Relaxed structures: Li3TaSe2Te2

A uniaxial stress strained Li3TaSe2Te2 along [010]. Positive strain is tensile. Indices refer to the conventional cell of the ordered crystal (Cmm2). The atoms and the rest of the lattice relaxed, so that the only stress is the imposed one.

Li3TaSe2Te2 (Cmm2), relaxed in r2SCAN:
{"group": "Cmm2", "cell": {"a": 8.789, "b": 9.458, "c": 6.446}, "sites": [["Li", "2a", 0, 0, 0.0145], ["Li", "4c", 0.25, 0.25, 0.4888], ["Se", "4e", 0, 0.2054, 0.2853], ["Ta", "2a", 0, 0, 0.5039], ["Te", "4d", 0.2457, 0, 0.734]]}

Li3TaSe2Te2 (Cmm2), relaxed in r2SCAN+D3(BJ):
{"group": "Cmm2", "cell": {"a": 8.645, "b": 9.261, "c": 6.315}, "sites": [["Li", "2a", 0, 0, 0.0138], ["Li", "4c", 0.25, 0.25, 0.4885], ["Se", "4e", 0, 0.2096, 0.2809], ["Ta", "2a", 0, 0, 0.5043], ["Te", "4d", 0.2499, 0, 0.7387]]}

Li3TaSe2Te2 (Cmm2), -0.75% uniaxial strain along [010], relaxed in r2SCAN:
{"group": "Cmm2", "cell": {"a": 8.825, "b": 9.387, "c": 6.447}, "sites": [["Li", "2a", 0, 0, 0.0151], ["Li", "4c", 0.25, 0.25, 0.4872], ["Se", "4e", 0, 0.2068, 0.2856], ["Ta", "2a", 0, 0, 0.5045], ["Te", "4d", 0.2446, 0, 0.7346]]}

Li3TaSe2Te2 (Cmm2), -0.75% uniaxial strain along [010], relaxed in PBEsol:
{"group": "Cmm2", "cell": {"a": 8.678, "b": 9.274, "c": 6.364}, "sites": [["Li", "2a", 0, 0, 0.014], ["Li", "4c", 0.25, 0.25, 0.4892], ["Se", "4e", 0, 0.2089, 0.2826], ["Ta", "2a", 0, 0, 0.504], ["Te", "4d", 0.2483, 0, 0.7364]]}

Li3TaSe2Te2 (Cmm2), +0.75% uniaxial strain along [010], relaxed in r2SCAN:
{"group": "Cmm2", "cell": {"a": 8.754, "b": 9.529, "c": 6.445}, "sites": [["Li", "2a", 0, 0, 0.0139], ["Li", "4c", 0.25, 0.25, 0.4903], ["Se", "4e", 0, 0.2039, 0.2849], ["Ta", "2a", 0, 0, 0.5033], ["Te", "4d", 0.2467, 0, 0.7334]]}

Li3TaSe2Te2 (Cmm2), +0.75% uniaxial strain along [010], relaxed in PBEsol:
{"group": "Cmm2", "cell": {"a": 8.595, "b": 9.414, "c": 6.362}, "sites": [["Li", "2a", 0, 0, 0.0126], ["Li", "4c", 0.25, 0.25, 0.4928], ["Se", "4e", 0, 0.206, 0.2817], ["Ta", "2a", 0, 0, 0.5026], ["Te", "4d", 0.2492, 0.5, 0.735]]}

Li3TaSe2Te2 (Cmm2), +1.5% uniaxial strain along [010], relaxed in r2SCAN:
{"group": "Cmm2", "cell": {"a": 8.721, "b": 9.6, "c": 6.443}, "sites": [["Li", "2a", 0, 0, 0.0133], ["Li", "4c", 0.25, 0.25, 0.4918], ["Se", "4e", 0, 0.2026, 0.2846], ["Ta", "2a", 0, 0, 0.5027], ["Te", "4d", 0.2477, 0, 0.7328]]}

Li3TaSe2Te2 (Cmm2), +1.5% uniaxial strain along [010], relaxed in PBEsol:
{"group": "Cmm2", "cell": {"a": 8.557, "b": 9.484, "c": 6.361}, "sites": [["Li", "2a", 0, 0, 0.012], ["Li", "4c", 0.25, 0.25, 0.4945], ["Se", "4e", 0, 0.2046, 0.2813], ["Ta", "2a", 0, 0, 0.5019], ["Te", "4d", 0.2481, 0.5, 0.7344]]}

Li3TaSe2Te2 (Cmm2), +1.5% uniaxial strain along [010], relaxed in r2SCAN+D3(BJ):
{"group": "Cmm2", "cell": {"a": 8.578, "b": 9.402, "c": 6.312}, "sites": [["Li", "2a", 0, 0, 0.0126], ["Li", "4c", 0.25, 0.25, 0.4919], ["Se", "4e", 0, 0.2067, 0.2801], ["Ta", "2a", 0, 0, 0.5029], ["Te", "4d", 0.2481, 0.5, 0.7374]]}

Li3TaSe2Te2 (Cmm2), +1.5% uniaxial strain along [010], other dimensions held, relaxed in r2SCAN:
{"group": "Cmm2", "cell": {"a": 8.789, "b": 9.6, "c": 6.446}, "sites": [["Li", "2a", 0, 0, 0.0138], ["Li", "4c", 0.25, 0.25, 0.4906], ["Se", "4e", 0, 0.2027, 0.2853], ["Ta", "2a", 0, 0, 0.5032], ["Te", "4d", 0.246, 0, 0.7328]]}

Li3TaSe2Te2 (Cmm2), +1.5% uniaxial strain along [010], other dimensions held, relaxed in PBEsol:
{"group": "Cmm2", "cell": {"a": 8.635, "b": 9.484, "c": 6.363}, "sites": [["Li", "2a", 0, 0, 0.0125], ["Li", "4c", 0.25, 0.25, 0.493], ["Se", "4e", 0, 0.2047, 0.2822], ["Ta", "2a", 0, 0, 0.5025], ["Te", "4d", 0.2499, 0, 0.7345]]}
